Relaxed structures from a DFT study of C2H4 adsorbed on Ru/Si-terminated CsCl-type RuSi(110)

They can include metastable forms and reference structures, such as a clean host or a free molecule. Learned potentials proposed many of the starting structures, and made any amorphous part.

A slab (C2H4Ru32Si32), relaxed in rev-vdW-DF2 with the first 32 atoms held:
70
Lattice="10.1525 0 0 -3.3842 9.5719 0 0 0 22.5" pbc="T T F"
Ru 0.846 1.196 6
Si 3.384 1.196 6
Ru 5.922 1.196 6
Si 8.46 1.196 6
Si 0 3.59 6
Ru 2.538 3.59 6
Si 5.076 3.59 6
Ru 7.614 3.59 6
Ru -0.846 5.982 6
Si 1.692 5.982 6
Ru 4.23 5.982 6
Si 6.768 5.982 6
Si -1.692 8.375 6
Ru 0.846 8.375 6
Si 3.384 8.375 6
Ru 5.922 8.375 6
Si 0 0 8.072
Ru 2.538 0 8.072
Si 5.076 0 8.072
Ru 7.614 0 8.072
Ru -0.846 2.393 8.072
Si 1.692 2.393 8.072
Ru 4.23 2.393 8.072
Si 6.768 2.393 8.072
Si -1.692 4.786 8.072
Ru 0.846 4.786 8.072
Si 3.384 4.786 8.072
Ru 5.922 4.786 8.072
Ru -2.538 7.179 8.072
Si 0 7.179 8.072
Ru 2.538 7.179 8.072
Si 5.076 7.179 8.072
Ru 0.799 1.23 10.136
Ru 5.927 1.205 10.094
Ru 2.534 3.581 10.093
Ru 7.662 3.556 10.136
Ru -0.855 5.983 10.091
Ru 4.23 5.982 10.079
Ru 0.846 8.376 10.079
Ru 5.931 8.375 10.091
Si 3.393 1.195 10.181
Si 8.452 1.19 10.206
Si 0.009 3.596 10.206
Si 5.067 3.591 10.181
Si 1.694 5.986 10.169
Si 6.764 5.991 10.182
Si -1.688 8.367 10.182
Si 3.382 8.372 10.169
Ru 2.542 0 12.111
Ru 4.23 2.393 12.134
Ru 0.859 4.816 12.117
Ru 5.918 4.786 12.111
Ru -2.538 7.179 12.14
Ru 2.538 7.179 12.113
Ru 4.218 9.542 12.117
Si 1.715 2.404 12.229
Si 6.745 2.382 12.229
Si 8.452 4.804 12.209
Si -3.375 9.554 12.209
Ru -0.846 2.393 12.344
Si 3.396 4.797 12.291
Si 0.007 7.198 12.289
Si 5.069 7.16 12.289
Si 1.68 9.561 12.29
C 9.533 1.729 14.511
C -1.069 3.057 14.51
H 8.828 0.923 14.73
H 0.422 1.504 14.746
H 8.041 3.283 14.746
H -0.364 3.863 14.729

A slab (C2H4Ru32Si32), relaxed in rev-vdW-DF2 with the first 32 atoms held:
70
Lattice="10.1525 0 0 -3.3842 9.5719 0 0 0 22.5" pbc="T T F"
Ru 0.846 1.196 6
Si 3.384 1.196 6
Ru 5.922 1.196 6
Si 8.46 1.196 6
Si 0 3.59 6
Ru 2.538 3.59 6
Si 5.076 3.59 6
Ru 7.614 3.59 6
Ru -0.846 5.982 6
Si 1.692 5.982 6
Ru 4.23 5.982 6
Si 6.768 5.982 6
Si -1.692 8.375 6
Ru 0.846 8.375 6
Si 3.384 8.375 6
Ru 5.922 8.375 6
Si 0 0 8.072
Ru 2.538 0 8.072
Si 5.076 0 8.072
Ru 7.614 0 8.072
Ru -0.846 2.393 8.072
Si 1.692 2.393 8.072
Ru 4.23 2.393 8.072
Si 6.768 2.393 8.072
Si -1.692 4.786 8.072
Ru 0.846 4.786 8.072
Si 3.384 4.786 8.072
Ru 5.922 4.786 8.072
Ru -2.538 7.179 8.072
Si 0 7.179 8.072
Ru 2.538 7.179 8.072
Si 5.076 7.179 8.072
Ru 0.85 1.205 10.094
Ru 5.875 1.23 10.136
Ru 2.585 3.556 10.136
Ru 7.61 3.581 10.093
Ru -0.846 5.982 10.078
Ru 4.222 5.983 10.091
Ru 0.855 8.375 10.091
Ru 5.923 8.376 10.078
Si 3.375 1.19 10.206
Si 8.469 1.195 10.181
Si -0.009 3.591 10.181
Si 5.085 3.596 10.206
Si 1.688 5.991 10.182
Si 6.77 5.986 10.169
Si -1.694 8.372 10.169
Si 3.388 8.367 10.182
Ru 7.619 0 12.11
Ru -0.846 2.393 12.135
Ru 0.842 4.786 12.111
Ru 5.935 4.816 12.117
Ru -2.538 7.179 12.112
Ru 2.538 7.179 12.14
Ru -0.859 9.542 12.117
Si 1.669 2.382 12.229
Si 6.792 2.404 12.229
Si 3.376 4.804 12.21
Si 1.701 9.554 12.209
Ru 4.231 2.393 12.343
Si -1.68 4.797 12.291
Si -0.007 7.159 12.289
Si 5.084 7.199 12.289
Si 6.756 9.561 12.291
C 4.455 1.728 14.509
C 4.008 3.058 14.509
H 3.748 0.924 14.729
H 5.496 1.501 14.746
H 2.966 3.285 14.746
H 4.715 3.861 14.73
